Relaxed crystal structures

Sb (Cmce), relaxed in r2SCAN+D4:
{"group": "Cmce", "cell": {"a": 4.276, "b": 12.346, "c": 4.904}, "sites": [["Sb", "8f", 0, 0.1139, 0.0525]]}

SbAs (R-3m), relaxed in r2SCAN+D4:
{"group": "R-3m", "cell": {"a": 4.049, "c": 22.192}, "sites": [["Sb", "6c", 0, 0, 0.3892], ["As", "6c", 0, 0, 0.1177]]}

Sb (R-3m), relaxed in r2SCAN+D4:
{"group": "R-3m", "cell": {"a": 4.211, "c": 25.851}, "sites": [["Sb", "6c", 0, 0, 0.1074], ["Sb", "6c", 0, 0, 0.2864]]}

BiSb (R-3m), relaxed in r2SCAN+D4:
{"group": "R-3m", "cell": {"a": 4.337, "c": 25.524}, "sites": [["Bi", "6c", 0, 0, 0.1076], ["Sb", "6c", 0, 0, 0.2888]]}

Sb (Imma), relaxed in r2SCAN+D4:
{"group": "Imma", "cell": {"a": 4.283, "b": 6.199, "c": 4.604}, "sites": [["Sb", "4e", 0, 0.25, 0.0405]]}

BiSb (Pmma), relaxed in r2SCAN+D4:
{"group": "Pmma", "cell": {"a": 4.364, "b": 6.331, "c": 4.862}, "sites": [["Sb", "2e", 0.25, 0, 0.1955], ["Bi", "2f", 0.25, 0.5, 0.2857]]}

BiSb (Pnma), relaxed in r2SCAN+D4:
{"group": "Pnma", "cell": {"a": 12.514, "b": 4.405, "c": 4.932}, "sites": [["Bi", "4c", 0.1258, 0.25, 0.1033], ["Sb", "4c", 0.8584, 0.25, 0.4922]]}

Sb (R-3m), relaxed in r2SCAN+D4:
{"group": "R-3m", "cell": {"a": 4.232, "c": 50.221}, "sites": [["Sb", "6c", 0, 0, 0.3093], ["Sb", "6c", 0, 0, 0.0549], ["Sb", "6c", 0, 0, 0.4448], ["Sb", "6c", 0, 0, 0.1424]]}

SbAs (R-3m), relaxed in r2SCAN+D4:
{"group": "R-3m", "cell": {"a": 3.957, "c": 25.037}, "sites": [["As", "6c", 0, 0, 0.1084], ["Sb", "6c", 0, 0, 0.2816]]}

SbAs (R-3m), relaxed in r2SCAN+D4:
{"group": "R-3m", "cell": {"a": 3.922, "c": 25.353}, "sites": [["Sb", "6c", 0, 0, 0.103], ["As", "6c", 0, 0, 0.2874]]}

SbAs (R-3m), relaxed in rev-vdW-DF2:
{"group": "R-3m", "cell": {"a": 3.962, "c": 24.611}, "sites": [["Sb", "6c", 0, 0, 0.1042], ["As", "6c", 0, 0, 0.289]]}
